Relaxed point defects in Ba4VN4 (P-1)

Each is one defect in a periodic cell, named by the atoms that it adds and removes. Nearby atoms may have rearranged, and its site needn't be the most stable one. Unless it was free, the lattice is the bulk crystal's, which may come from another functional.

One interstitial N atom (Ba24N25V6, charge -3), relaxed in r2SCAN:
55
Lattice="-4.1962 2.8031 9.1228 -9.173 -6.7069 0.015 6.6316 -3.9749 9.1525" pbc="T T T"
Ba -7.462 -5.391 0.294
Ba -4.022 -4.38 1.899
N -0.093 -0.016 1.966
Ba -2.59 -0.954 3.15
N 1.519 -1.908 3.689
N -5.15 -1.832 3.687
Ba -0.262 -3.828 4.004
Ba -6.935 -3.902 4.118
N -4.585 -5.319 4.561
Ba 0.234 -0.086 5.146
N -1.553 -1.998 5.456
Ba -4.11 -3.038 5.881
Ba 2.575 -2.996 5.968
V -3.442 -9.196 7.126
N 0.067 -3.898 7.149
N -6.638 -3.889 7.157
V -7.619 -2.364 7.161
V -0.992 -2.421 7.156
Ba -5.167 -6.282 7.295
N -2.467 -7.763 7.717
N -6.604 -0.915 7.657
N -0.106 -0.963 7.806
Ba -2.795 0.321 7.773
Ba 1.472 -6.499 7.939
N -2.457 -2.659 8.225
N 4.23 -2.66 8.16
N -9.11 -2.514 8.223
Ba -1.721 -5.249 8.834
Ba -8.366 -5.191 8.922
Ba -5.034 -2.64 9.349
Ba 1.675 -2.63 9.333
N -4.281 -5.332 10.012
N -10.939 -5.175 10.054
N 2.383 -5.247 10.109
Ba -4.02 -8.141 10.364
Ba -1.429 -1.444 10.48
N -4.121 -0.151 10.456
N -6.775 -6.935 10.582
N -0.092 -6.852 10.562
V -5.766 -5.488 11.084
N -6.756 -3.969 11.1
V -3.234 1.306 11.104
V 0.885 -5.423 11.159
N -0.109 -3.898 11.155
Ba -2.608 -5.051 12.222
Ba -9.289 -4.81 12.388
N -5.15 -5.871 12.769
Ba -6.926 -7.819 13.162
Ba -6.455 -3.945 14.131
Ba 0.167 -4.001 14.237
N -8.236 -6.016 14.567
N -1.6 -5.961 14.624
Ba -4.15 -6.763 15.178
N -6.646 -7.918 16.256
Ba 0.738 -2.478 18.061

One interstitial N atom (Ba24N25V6, charge -2, atomic moments summing to 0.4 μB), loosely relaxed in r2SCAN:
55
Lattice="-4.1962 2.8031 9.1228 -9.173 -6.7069 0.015 6.6316 -3.9749 9.1525" pbc="T T T"
Ba -7.468 -5.375 0.272
Ba -4.062 -4.396 1.913
N -0.074 0.011 1.985
Ba -2.604 -0.983 3.13
N -5.162 -1.867 3.687
N 1.545 -1.884 3.704
Ba -0.28 -3.808 3.977
Ba -6.954 -3.921 4.125
N -4.653 -5.374 4.603
Ba 0.238 -0.069 5.119
N -1.533 -1.988 5.447
Ba -4.108 -3.067 5.877
Ba 2.563 -3.054 5.958
V -3.457 -9.188 7.124
N 0.06 -3.919 7.113
V -0.965 -2.418 7.134
N -6.668 -3.897 7.15
V -7.637 -2.363 7.159
Ba -5.233 -6.344 7.401
N -2.494 -7.732 7.696
N -6.616 -0.924 7.669
N -0.021 -0.968 7.76
Ba -2.761 0.326 7.773
Ba 1.465 -6.5 7.935
N 4.219 -2.65 8.167
N -2.43 -2.621 8.211
N -9.124 -2.51 8.221
Ba -1.726 -5.235 8.842
Ba -8.368 -5.169 8.937
Ba 1.673 -2.648 9.346
Ba -5.042 -2.613 9.354
N -4.284 -5.317 9.979
N 2.36 -5.274 10.107
N -10.914 -5.141 10.062
Ba -3.989 -8.143 10.383
N -4.073 -0.115 10.431
Ba -1.421 -1.432 10.477
N -6.747 -6.937 10.568
N -0.138 -6.852 10.571
V -5.752 -5.487 11.081
N -6.752 -3.977 11.095
V -3.205 1.335 11.109
V 0.865 -5.439 11.164
N -0.114 -3.906 11.163
Ba -2.583 -5.021 12.237
Ba -9.263 -4.825 12.382
N -5.135 -5.866 12.771
Ba -6.928 -7.83 13.16
Ba -6.472 -3.921 14.135
Ba 0.224 -4.009 14.255
N -8.249 -6.035 14.562
N -1.615 -5.943 14.62
Ba -4.157 -6.781 15.16
N -6.645 -7.896 16.282
Ba 0.749 -2.488 18.065

One interstitial N atom (Ba24N25V6, charge +2, atomic moments summing to 0.2 μB), loosely relaxed in r2SCAN:
55
Lattice="-4.1962 2.8031 9.1228 -9.173 -6.7069 0.015 6.6316 -3.9749 9.1525" pbc="T T T"
V 0.838 -1.277 2.226
N -9.076 -6.303 2.753
Ba -2.462 -0.852 3.07
N -9.686 -5.324 3.453
N -5.045 -1.957 3.55
Ba -7.029 -3.999 3.789
N 1.542 -1.995 3.766
Ba -0.418 -3.758 4.113
Ba -8.679 -6.875 5.4
N -1.706 -1.844 5.517
Ba 2.603 -3.229 5.895
Ba -4.231 -2.94 5.925
V -7.666 -2.508 6.997
V -3.476 -9.217 7.056
N -6.702 -4.055 7.061
N -0.088 -3.833 7.09
V -1.133 -2.345 7.198
N -6.676 -1.084 7.598
N -2.596 -7.745 7.702
Ba -5.285 -6.458 7.718
Ba -2.866 0.364 7.933
N -9.164 -2.635 8.04
N -0.248 -0.935 7.962
N 4.21 -2.729 8.081
N -2.601 -2.603 8.272
Ba -1.757 -5.229 8.841
Ba -8.453 -5.204 8.953
Ba -0.815 -9.366 9.158
Ba 1.615 -2.688 9.272
Ba -5.084 -2.724 9.375
N 2.369 -5.32 9.904
N -4.369 -5.319 10.006
N -11.147 -5.132 10.163
Ba -4.008 -8.125 10.369
N 0 -6.958 10.392
Ba -8.132 -1.417 10.408
N -6.817 -6.91 10.533
Ba -1.464 -1.455 10.538
N -4.622 0.326 10.813
V 0.94 -5.508 11.032
V -5.814 -5.512 11.126
N -0.096 -4.01 11.096
N -6.795 -3.979 11.218
Ba -2.661 -4.92 12.208
Ba -9.3 -4.902 12.29
N -5.152 -5.991 12.782
Ba 2.138 -1.164 13.133
Ba 0.194 -4.163 14.086
Ba -6.337 -4.122 14.195
N -1.57 -6.107 14.417
N -8.284 -6.015 14.485
Ba -3.896 -7.469 14.648
N -6.619 -7.92 16.105
Ba -2.899 -3.747 16.804
Ba 0.593 -2.541 17.833

Ba in place of one V atom (Ba25N24V5, charge -1), loosely relaxed in r2SCAN:
54
Lattice="-4.1962 2.8031 9.1228 -9.173 -6.7069 0.015 6.6316 -3.9749 9.1525" pbc="T T T"
Ba -7.439 -5.354 0.377
N -0.042 -0.049 2.076
Ba -2.555 -1.123 3.225
N 1.646 -1.946 3.669
N -4.992 -1.769 4.048
Ba -6.939 -3.722 4.155
Ba 0.349 -0.146 5.113
N -1.486 -2.124 5.476
Ba 2.81 -3.339 5.64
Ba -4.08 -3.103 6.05
N -6.803 -4.028 7.024
N 0.136 -4.041 7.06
V -0.857 -2.519 7.156
V -7.653 -2.425 7.19
N -1.903 -7.996 7.287
Ba -5.485 -6.531 7.613
N 0.139 -1.064 7.682
Ba -2.739 0.169 7.736
N -6.512 -1.144 7.829
N -4.64 -9.135 8.264
N -2.311 -2.678 8.284
N -9.093 -2.512 8.35
Ba -2.008 -5.53 8.601
Ba -8.454 -5.218 8.876
Ba 2.011 -2.626 9.035
Ba -4.898 -2.727 9.401
N 2.479 -5.411 9.587
N -4.446 -5.444 9.81
N -10.981 -5.25 10.004
Ba -7.914 -1.249 10.36
N -6.956 -6.928 10.523
Ba -1.326 -1.316 10.617
N -4.206 -0.204 10.594
Ba -3.777 -8.142 10.828
N -1.267 -6.813 10.892
V -5.825 -5.578 11.022
Ba 0.516 -4.914 11.097
V -3.236 1.256 11.132
N -6.686 -3.988 11.152
Ba -9.246 -4.776 12.226
Ba -2.711 -4.885 12.341
N -5.144 -6.031 12.684
N -1.411 -2.485 13.027
Ba 2.128 -1.18 13.102
Ba -4.275 -1.164 13.179
Ba -6.366 -4.035 14.016
N -8.214 -5.878 14.489
Ba 0.365 -3.955 14.584
N -1.656 -5.839 14.721
Ba -4.222 -6.95 15.218
N 2.355 -1.339 15.969
V -7.5 -6.367 16.128
Ba -2.792 -3.633 16.576
Ba 0.848 -2.39 18.064

Ba in place of one V atom (Ba25N24V5, charge -3), loosely relaxed in r2SCAN:
54
Lattice="-4.1962 2.8031 9.1228 -9.173 -6.7069 0.015 6.6316 -3.9749 9.1525" pbc="T T T"
Ba -7.461 -5.432 0.29
Ba -3.984 -4.184 1.342
N -0.064 -0.033 2.091
Ba -2.565 -0.998 3.261
N 1.644 -1.931 3.689
Ba -0.197 -3.861 4.059
Ba -6.794 -3.732 4.25
N -4.807 -1.448 4.587
Ba -8.788 -6.699 5.057
N -1.391 -1.979 5.369
Ba 2.638 -3.036 5.92
Ba -4.008 -3.116 6.12
V -3.403 -9.168 7.048
N -6.692 -4.011 7.136
N 0.081 -3.871 7.114
V -0.863 -2.327 7.074
V -7.649 -2.455 7.247
N -2.15 -7.898 7.446
N 0.142 -0.898 7.613
Ba -5.331 -6.436 7.686
Ba -2.761 0.341 7.677
Ba 1.267 -6.409 7.823
N -6.644 -1.099 7.958
N -2.384 -2.418 8.102
N -4.809 -9.16 8.246
N -9.135 -2.67 8.273
Ba -8.426 -5.231 8.893
Ba -1.887 -5.04 8.86
Ba 1.824 -2.61 9.186
Ba -4.957 -2.643 9.477
N 2.592 -5.165 9.6
N -4.379 -5.417 9.956
N -10.99 -5.191 10.029
Ba -1.359 -1.35 10.421
N -6.876 -6.944 10.537
Ba -3.869 -8.181 10.637
N -4.179 -0.178 10.577
N 0.064 -7.457 10.796
N -1.273 -3.734 10.958
V -5.836 -5.542 11.082
N -6.764 -3.985 11.123
V -3.23 1.277 11.14
Ba 0.775 -5.097 11.368
Ba -9.27 -4.809 12.233
Ba -2.797 -4.834 12.541
N -5.275 -5.97 12.768
Ba 2.136 -1.179 13.154
Ba -6.439 -3.996 14.127
N -8.28 -5.898 14.526
N -1.583 -5.889 14.755
Ba 0.241 -3.876 14.822
Ba -4.231 -6.764 15.231
N 2.354 -1.311 15.988
Ba 0.825 -2.416 18.1

Ba in place of one N atom (Ba25N23V6, charge +1, atomic moments summing to 0.7 μB), loosely relaxed in r2SCAN:
54
Lattice="-4.1962 2.8031 9.1228 -9.173 -6.7069 0.015 6.6316 -3.9749 9.1525" pbc="T T T"
Ba -7.481 -5.448 0.186
N -0.067 -0.016 2.039
Ba -2.586 -1.095 3.039
Ba -7.174 -3.718 3.312
N -5.13 -1.983 3.48
N 1.472 -1.994 3.7
Ba -0.281 -3.947 4.092
Ba 0.016 -0.209 4.971
N -1.67 -2.152 5.462
Ba -4.136 -2.832 5.939
Ba 2.555 -2.895 6.059
Ba -6.944 -4.923 6.247
V -3.412 -9.172 7.191
N 0.05 -3.884 7.187
V -1.002 -2.418 7.171
V -7.696 -2.17 7.189
N -6.633 -0.865 7.718
N -0.08 -0.92 7.712
N -2.447 -7.73 7.763
Ba 1.337 -6.291 7.781
Ba -2.749 0.304 7.768
Ba -4.993 -6.642 8.14
N -9.043 -2.623 8.284
N -2.458 -2.575 8.267
N 4.304 -2.634 8.288
Ba -1.78 -5.186 8.942
Ba -8.495 -5.268 9.188
Ba 1.661 -2.563 9.379
Ba -4.953 -2.626 9.474
N 2.447 -5.123 9.993
N -10.957 -5.292 10.108
N 0.081 -6.775 10.193
N -4.231 -5.194 10.281
Ba -8.087 -1.409 10.534
N -6.647 -6.87 10.576
Ba -1.482 -1.474 10.58
N -4.291 -0.165 10.573
Ba -4.02 -8.334 10.782
V 0.961 -5.376 10.998
V -3.285 1.247 11.141
N -0.088 -3.897 11.154
V -5.756 -5.419 11.264
N -6.789 -3.924 11.281
Ba -2.703 -4.827 12.44
Ba -9.428 -4.731 12.503
N -5.181 -5.853 12.952
Ba 2.1 -1.068 13.204
Ba 0.303 -4.086 14.096
Ba -6.495 -3.958 14.294
N -1.401 -6.227 14.567
N -8.257 -5.947 14.653
Ba -4.13 -7.008 15.104
N -6.578 -7.863 16.279
Ba 0.779 -2.431 17.992

Ba in place of one N atom (Ba25N23V6, charge +3), relaxed in r2SCAN:
54
Lattice="-4.1962 2.8031 9.1228 -9.173 -6.7069 0.015 6.6316 -3.9749 9.1525" pbc="T T T"
Ba -7.472 -5.533 0.424
N -0.064 -0.151 2.051
Ba -2.489 -0.995 3.234
N -5.098 -2.038 3.598
N 1.605 -2.004 3.708
Ba -0.212 -3.969 4.096
Ba -6.905 -3.863 4.318
Ba 0.343 -0.152 5.053
N -1.464 -2.103 5.46
Ba -4.031 -2.881 6.026
Ba 2.574 -2.69 6.046
N 0.074 -4.066 7.139
N -6.658 -3.771 7.138
V -0.864 -2.51 7.147
V -7.775 -2.319 7.21
V -3.424 -9.107 7.275
N 0.139 -1.05 7.697
Ba -2.431 0.181 7.783
N -2.615 -7.601 7.914
Ba -5.194 -6.302 7.879
N -6.942 -0.839 7.925
Ba 2.305 -5.262 8.15
N -9.272 -2.713 8.182
N -2.363 -2.589 8.2
N 4.255 -2.787 8.321
Ba -8.329 -5.179 8.901
Ba -5.388 1.493 8.877
Ba -1.743 -5.107 9.055
Ba -5.061 -2.626 9.399
Ba 1.654 -2.32 9.566
N 0.628 -6.502 9.782
N -10.905 -5.298 10.115
N -4.321 -5.234 10.211
Ba -8.195 -1.437 10.463
Ba -3.992 -8.188 10.572
Ba -1.546 -1.532 10.649
N -4.108 -0.292 10.568
N -6.771 -6.812 10.712
V 0.803 -5.41 11.224
V -3.205 1.175 11.17
V -5.769 -5.395 11.303
N -6.766 -3.887 11.287
N -0.151 -3.907 11.304
Ba -9.243 -5.016 12.232
Ba -2.669 -4.843 12.453
N -5.194 -5.79 13.034
Ba -7.038 -7.77 13.308
Ba -6.697 -3.915 14.184
Ba 0.196 -4.047 14.311
N -8.263 -5.928 14.733
N -1.727 -5.942 14.67
Ba -4.06 -7.48 14.91
Ba -4.073 -4.528 16.332
N -6.423 -7.69 16.385

Ba in place of one N atom (Ba25N23V6, charge -1, atomic moments summing to 0.8 μB), loosely relaxed in r2SCAN:
54
Lattice="-4.1962 2.8031 9.1228 -9.173 -6.7069 0.015 6.6316 -3.9749 9.1525" pbc="T T T"
Ba -7.466 -5.413 0.292
Ba -3.991 -4.232 1.483
N -0.104 -0.035 2.056
Ba -2.604 -1.133 3.074
N -5.193 -1.907 3.54
Ba -7.349 -3.552 3.583
N 1.484 -1.988 3.683
Ba -0.304 -3.865 4.13
Ba 0.102 -0.13 5.045
N -1.634 -2.038 5.514
Ba -6.189 -5.143 5.949
Ba -4.104 -2.717 6.017
Ba 2.576 -2.865 6.06
V -7.712 -2.165 7.09
V -3.375 -9.252 7.158
N 0.041 -3.893 7.188
V -1.015 -2.418 7.216
N -6.363 -1.083 7.564
N -2.291 -7.865 7.657
Ba 1.241 -6.368 7.758
Ba -2.773 0.315 7.788
N -0.141 -0.96 7.851
Ba -4.938 -6.75 8.247
N 4.387 -2.697 8.321
N -2.482 -2.6 8.296
N -9.028 -2.497 8.283
Ba -1.818 -5.218 8.903
Ba -8.428 -5.264 8.983
Ba 1.67 -2.629 9.371
Ba -5.005 -2.648 9.47
N 2.408 -5.239 9.984
N -10.964 -5.26 10.087
N -0.008 -6.816 10.298
N -4.28 -5.211 10.268
N -6.676 -6.886 10.55
Ba -1.451 -1.435 10.51
N -4.279 -0.167 10.547
Ba -4.032 -8.388 10.956
V 0.905 -5.404 11.021
N -0.127 -3.903 11.088
V -3.294 1.25 11.134
V -5.791 -5.437 11.251
N -6.815 -3.934 11.255
Ba -9.414 -4.821 12.365
Ba -2.77 -4.622 12.379
N -5.207 -5.866 12.936
Ba 2.095 -1.085 13.171
Ba 0.307 -3.985 14.143
Ba -6.516 -3.962 14.278
N -8.262 -5.962 14.647
N -1.703 -5.701 14.62
Ba -4.154 -6.922 15.18
N 2.526 -1.292 16.147
Ba 0.727 -2.518 17.988

Ba in place of one N atom (Ba25N23V6, charge -3), loosely relaxed in r2SCAN:
54
Lattice="-4.1962 2.8031 9.1228 -9.173 -6.7069 0.015 6.6316 -3.9749 9.1525" pbc="T T T"
Ba -7.458 -5.402 0.297
Ba -3.962 -4.187 1.461
N -0.108 -0.026 2.029
Ba -2.57 -1.114 3.12
Ba -7.315 -3.538 3.549
N -5.154 -1.846 3.541
N 1.487 -1.988 3.68
Ba -0.29 -3.867 4.138
Ba 0.137 -0.192 5.152
N -1.663 -2.078 5.546
Ba -6.321 -5.144 5.93
Ba -4.156 -2.766 6.009
Ba 2.644 -2.867 6.057
V -7.72 -2.185 7.11
V -3.346 -9.222 7.152
N 0.037 -3.921 7.195
V -1.059 -2.462 7.242
N -2.267 -7.826 7.639
N -6.447 -1.025 7.625
Ba 1.31 -6.359 7.74
Ba -2.794 0.286 7.78
N -0.227 -0.997 7.908
Ba -4.919 -6.688 8.177
N -2.519 -2.682 8.32
N 4.398 -2.65 8.289
N -9.047 -2.514 8.287
Ba -1.787 -5.259 8.937
Ba -8.432 -5.281 8.972
Ba 1.667 -2.602 9.326
Ba -5.009 -2.659 9.481
N 2.459 -5.164 9.996
N -10.965 -5.248 10.084
N -4.306 -5.228 10.244
N 0.092 -6.8 10.273
N -6.698 -6.91 10.526
Ba -1.469 -1.438 10.529
N -4.266 -0.156 10.53
Ba -4.077 -8.388 10.94
V 0.955 -5.365 11.02
N -0.117 -3.885 11.077
V -3.291 1.263 11.132
V -5.816 -5.466 11.224
N -6.829 -3.957 11.231
Ba -9.435 -4.75 12.396
Ba -2.792 -4.7 12.359
N -5.222 -5.905 12.906
Ba 2.091 -1.118 13.18
Ba -6.49 -3.955 14.238
Ba 0.257 -3.99 14.167
N -8.221 -5.969 14.626
N -1.701 -5.716 14.629
Ba -4.151 -6.938 15.179
N -6.618 -7.97 16.204
Ba 0.745 -2.471 18.006

Ba in place of one N atom (Ba25N23V6, charge +2, atomic moments summing to 0.4 μB), loosely relaxed in r2SCAN:
54
Lattice="-4.1962 2.8031 9.1228 -9.173 -6.7069 0.015 6.6316 -3.9749 9.1525" pbc="T T T"
Ba -7.501 -5.458 0.171
N -0.049 -0.006 1.985
Ba -2.611 -1.167 2.958
Ba -6.888 -3.897 3.437
N -5.1 -1.997 3.484
N 1.452 -2.008 3.673
Ba -0.262 -3.97 4.082
Ba -0.145 -0.203 4.802
N -7.901 -2.455 5.399
N -1.64 -2.184 5.452
Ba -4.113 -2.792 5.959
Ba 2.476 -2.792 6.103
Ba -7.41 -4.99 6.42
V -0.932 -2.384 7.142
V -3.431 -9.12 7.172
N 0.068 -3.879 7.183
V -7.709 -2.168 7.189
N 0.099 -0.89 7.551
N -2.468 -7.674 7.74
N -6.723 -0.823 7.75
Ba -2.65 0.332 7.734
Ba 1.316 -6.272 7.792
Ba -5.007 -6.564 8.103
N -9.034 -2.701 8.278
N 4.297 -2.575 8.289
N -2.389 -2.488 8.263
Ba -1.754 -5.155 8.931
Ba -8.517 -5.272 9.389
Ba 1.662 -2.56 9.424
Ba -4.912 -2.601 9.461
N 2.397 -5.151 9.975
N -10.974 -5.326 10.112
N 0.016 -6.818 10.294
N -4.2 -5.163 10.266
Ba -8.023 -1.413 10.438
N -6.594 -6.856 10.594
N -4.357 -0.164 10.578
Ba -3.974 -8.304 10.727
Ba -1.525 -1.508 10.665
V 0.933 -5.402 11.017
V -3.311 1.23 11.118
N -0.088 -3.908 11.189
V -5.715 -5.394 11.27
N -6.779 -3.918 11.287
Ba -2.603 -4.993 12.433
Ba -9.503 -4.734 12.593
N -5.148 -5.813 12.963
Ba -7.056 -7.758 13.212
Ba 0.306 -4.093 14.099
Ba -6.509 -3.934 14.256
N -8.279 -5.915 14.629
Ba -4.19 -6.96 15.135
N -6.589 -7.802 16.269
Ba 0.787 -2.399 17.939

Ba in place of one N atom (Ba25N23V6, charge -2, atomic moments summing to 0.4 μB), loosely relaxed in r2SCAN:
54
Lattice="-4.1962 2.8031 9.1228 -9.173 -6.7069 0.015 6.6316 -3.9749 9.1525" pbc="T T T"
Ba -7.463 -5.399 0.299
Ba -3.997 -4.22 1.487
N -0.115 -0.042 2.032
Ba -2.585 -1.119 3.108
N -5.165 -1.861 3.548
Ba -7.349 -3.521 3.552
N 1.481 -1.986 3.695
Ba -0.302 -3.873 4.143
Ba 0.132 -0.176 5.126
N -1.659 -2.069 5.52
Ba -6.317 -5.156 5.905
Ba 2.609 -2.893 6.037
Ba -4.151 -2.813 5.989
V -7.7 -2.185 7.094
V -3.371 -9.232 7.161
N 0.04 -3.894 7.202
V -1.051 -2.441 7.226
N -6.414 -1.037 7.597
N -2.312 -7.832 7.674
Ba 1.295 -6.366 7.76
Ba -2.806 0.288 7.778
N -0.21 -0.982 7.9
Ba -4.941 -6.699 8.193
N -2.515 -2.658 8.295
N 4.358 -2.676 8.278
N -9.024 -2.515 8.279
Ba -1.79 -5.239 8.944
Ba -8.418 -5.256 8.979
Ba 1.677 -2.614 9.351
Ba -5.009 -2.649 9.47
N 2.447 -5.187 10.01
N -10.964 -5.257 10.09
N 0.07 -6.801 10.273
N -4.266 -5.212 10.257
N -6.664 -6.897 10.531
Ba -1.477 -1.446 10.507
N -4.254 -0.17 10.538
Ba -4.067 -8.387 10.92
V 0.937 -5.375 11.029
N -0.13 -3.895 11.078
V -3.289 1.255 11.141
V -5.777 -5.456 11.236
N -6.801 -3.956 11.244
Ba -9.432 -4.746 12.392
Ba -2.765 -4.624 12.389
N -5.197 -5.894 12.921
Ba 2.089 -1.089 13.168
Ba 0.3 -3.98 14.159
Ba -6.491 -3.972 14.255
N -8.241 -5.966 14.636
N -1.693 -5.696 14.625
Ba -4.14 -6.959 15.163
N -6.626 -7.975 16.198
Ba 0.744 -2.484 18.004

Ba in place of one N atom (Ba25N23V6, charge +4, atomic moments summing to 0.4 μB), loosely relaxed in r2SCAN:
54
Lattice="-4.1962 2.8031 9.1228 -9.173 -6.7069 0.015 6.6316 -3.9749 9.1525" pbc="T T T"
Ba -7.496 -5.587 0.441
N -0.06 -0.23 2.046
Ba -2.496 -0.979 3.224
N -5.09 -2.028 3.58
N 1.638 -2.058 3.7
Ba -0.166 -4.025 4.093
Ba -6.912 -3.824 4.345
Ba 0.355 -0.161 4.954
Ba -2.563 -6.676 5.078
N -1.436 -2.145 5.401
Ba -4.019 -2.819 6.041
Ba 2.559 -2.7 6.087
N 0.052 -4.148 7.063
N -6.669 -3.752 7.129
V -0.824 -2.548 7.09
V -7.787 -2.29 7.226
V -3.442 -9.082 7.295
N 0.22 -1.108 7.624
Ba -2.359 0.2 7.7
Ba -5.206 -6.283 7.924
N -2.677 -7.56 7.957
N -6.968 -0.839 7.984
Ba 2.303 -5.308 8.152
N -9.284 -2.715 8.186
N -2.314 -2.577 8.151
N 4.255 -2.808 8.34
Ba -5.349 1.463 8.837
Ba -8.335 -5.173 8.873
Ba -1.771 -5.081 9.071
Ba -5.072 -2.615 9.387
Ba 1.696 -2.301 9.599
N 0.577 -6.49 9.799
N -10.906 -5.343 10.086
N -4.344 -5.218 10.251
Ba -8.223 -1.436 10.466
Ba -3.986 -8.165 10.591
Ba -1.533 -1.551 10.57
N -4.098 -0.358 10.58
N -6.816 -6.781 10.784
V 0.806 -5.385 11.218
V -3.195 1.112 11.158
V -5.793 -5.363 11.346
N -0.165 -3.891 11.335
N -6.784 -3.85 11.32
Ba -9.229 -5.088 12.176
Ba -2.695 -4.813 12.455
N -5.215 -5.72 13.086
Ba -6.998 -7.767 13.405
Ba 0.223 -4.041 14.307
N -8.291 -5.908 14.745
N -1.718 -5.868 14.688
Ba -3.954 -7.455 14.878
N -6.408 -7.624 16.363
Ba -4.171 -4.567 16.381

V in place of one Ba atom (Ba23N24V7, charge +1, atomic moments summing to 1.2 μB), relaxed in r2SCAN:
54
Lattice="-4.1962 2.8031 9.1228 -9.173 -6.7069 0.015 6.6316 -3.9749 9.1525" pbc="T T T"
Ba -7.468 -5.414 0.329
N -0.192 -0.098 1.997
Ba -2.643 -1.023 3.176
N -5.261 -2.252 3.653
N 1.53 -1.889 3.7
V -6.845 -3.161 3.756
Ba -0.268 -3.86 4.075
Ba -8.848 -6.615 5.001
N -7.905 -2.497 5.115
N -1.608 -2.005 5.419
Ba -4.141 -3.113 5.98
Ba 2.561 -2.915 6.002
N 0.042 -3.906 7.067
V -7.541 -2.541 7.057
V -0.956 -2.391 7.1
V -3.451 -9.149 7.195
N -6.519 -3.91 7.483
N -6.69 -1.009 7.541
N 0.014 -0.951 7.713
Ba -2.763 0.299 7.703
N -2.449 -7.748 7.822
Ba -5.27 -6.444 7.895
N -9.106 -2.552 8.023
N -2.404 -2.605 8.221
N 4.263 -2.65 8.278
Ba -1.728 -5.22 8.843
Ba -8.417 -5.244 8.977
Ba -4.96 -2.658 9.394
Ba 1.696 -2.675 9.351
N 2.111 -5.542 9.966
N -10.969 -5.198 10.076
N -4.27 -5.237 10.111
N -6.7 -6.871 10.499
Ba -8.095 -1.53 10.469
Ba -1.436 -1.384 10.465
N -4.169 -0.206 10.508
Ba -3.857 -8.165 10.65
V 0.746 -5.455 11.132
V -3.285 1.266 11.118
N -0.79 -6.787 11.236
V -5.757 -5.454 11.168
N -6.777 -3.934 11.268
N 0.072 -3.828 11.313
Ba -2.615 -4.899 12.281
Ba -9.422 -4.553 12.429
N -5.133 -5.945 12.828
Ba -7.132 -7.725 13.12
Ba 0.408 -4.039 14.236
Ba -6.338 -4.055 14.294
N -8.282 -5.857 14.645
Ba -4.165 -7.074 15.058
N -6.662 -7.877 16.261
Ba -2.701 -3.646 16.659
Ba 0.759 -2.446 18.029

V in place of one Ba atom (Ba23N24V7, charge +3, atomic moments summing to 1.3 μB), loosely relaxed in r2SCAN:
54
Lattice="-4.1962 2.8031 9.1228 -9.173 -6.7069 0.015 6.6316 -3.9749 9.1525" pbc="T T T"
Ba -7.477 -5.396 0.353
N -0.2 -0.049 2.032
Ba -2.598 -1.086 3.113
N -5.205 -2.193 3.705
N 1.499 -1.863 3.716
V -6.741 -3.179 3.789
Ba -0.237 -3.856 4.099
Ba -8.883 -6.63 5.01
N -7.84 -2.507 5.094
N -1.652 -2.007 5.415
Ba -4.157 -3.131 6.025
Ba 2.565 -2.908 5.993
V -7.516 -2.551 7.043
N 0.019 -3.912 7.064
V -0.985 -2.402 7.096
V -3.445 -9.141 7.153
N -6.512 -3.926 7.492
N -6.647 -1.03 7.525
N -0.022 -0.954 7.701
N -2.42 -7.756 7.776
Ba -2.774 0.299 7.792
Ba -5.276 -6.431 7.923
N -9.09 -2.54 7.997
N -2.429 -2.626 8.216
N 4.28 -2.632 8.249
Ba -1.706 -5.229 8.877
Ba -8.437 -5.255 8.971
Ba 1.674 -2.668 9.346
Ba -4.944 -2.667 9.418
N 2.135 -5.538 9.976
N -11.012 -5.205 10.081
N -4.262 -5.24 10.133
Ba -8.044 -1.535 10.353
N -6.682 -6.868 10.5
Ba -1.452 -1.414 10.487
Ba -3.88 -8.174 10.6
N -4.261 -0.161 10.55
V -3.324 1.288 11.135
V 0.785 -5.465 11.156
V -5.748 -5.449 11.185
N -0.702 -6.834 11.27
N -6.767 -3.934 11.287
N 0.07 -3.857 11.304
Ba -2.606 -4.944 12.303
Ba -9.441 -4.596 12.401
N -5.163 -5.915 12.878
Ba -7.146 -7.715 13.115
Ba -6.406 -3.986 14.225
Ba 0.422 -4.023 14.237
N -8.286 -5.844 14.605
Ba -4.199 -7.057 15.11
N -6.684 -7.894 16.169
Ba -2.725 -3.62 16.652
Ba 0.746 -2.431 17.987

V in place of one Ba atom (Ba23N24V7, charge -1), loosely relaxed in r2SCAN:
54
Lattice="-4.1962 2.8031 9.1228 -9.173 -6.7069 0.015 6.6316 -3.9749 9.1525" pbc="T T T"
Ba -7.439 -5.356 0.332
Ba -4.021 -4.339 1.485
N -0.193 -0.113 1.97
Ba -2.7 -1.103 3.151
N -5.262 -2.298 3.636
V -6.889 -3.147 3.739
N 1.533 -1.874 3.682
Ba -0.261 -3.842 4.059
Ba -8.877 -6.621 4.985
N -1.594 -1.993 5.438
Ba -4.142 -3.143 5.96
Ba 2.559 -2.913 5.98
V -7.514 -2.512 7.048
N 0.058 -3.906 7.052
V -0.963 -2.398 7.112
V -3.473 -9.19 7.201
N -6.514 -3.909 7.446
N -6.62 -0.995 7.495
N -0.007 -0.958 7.742
Ba -2.754 0.306 7.7
N -2.516 -7.783 7.86
Ba -5.256 -6.46 7.868
N -9.075 -2.51 8.017
N -2.41 -2.622 8.226
N 4.229 -2.708 8.261
Ba -1.729 -5.25 8.814
Ba -8.406 -5.218 8.96
Ba -4.997 -2.653 9.403
Ba 1.687 -2.705 9.367
N 2.129 -5.549 9.994
N -4.293 -5.246 10.096
N -10.924 -5.147 10.08
Ba -1.417 -1.392 10.441
N -4.081 -0.204 10.446
N -6.706 -6.894 10.48
Ba -3.832 -8.189 10.664
V 0.704 -5.474 11.114
V -3.251 1.277 11.094
N -0.894 -6.83 11.237
V -5.774 -5.471 11.152
N -6.814 -3.968 11.224
N 0.015 -3.844 11.268
Ba -2.618 -4.886 12.274
Ba -9.402 -4.56 12.454
N -5.146 -5.97 12.807
Ba 2.06 -1.041 13.096
Ba 0.457 -4.073 14.18
N -1.292 -6.422 14.273
Ba -6.313 -4.076 14.348
N -8.277 -5.891 14.646
Ba -4.109 -7.031 15.06
N -6.652 -7.901 16.259
Ba -2.625 -3.61 16.674
Ba 0.768 -2.481 18.038
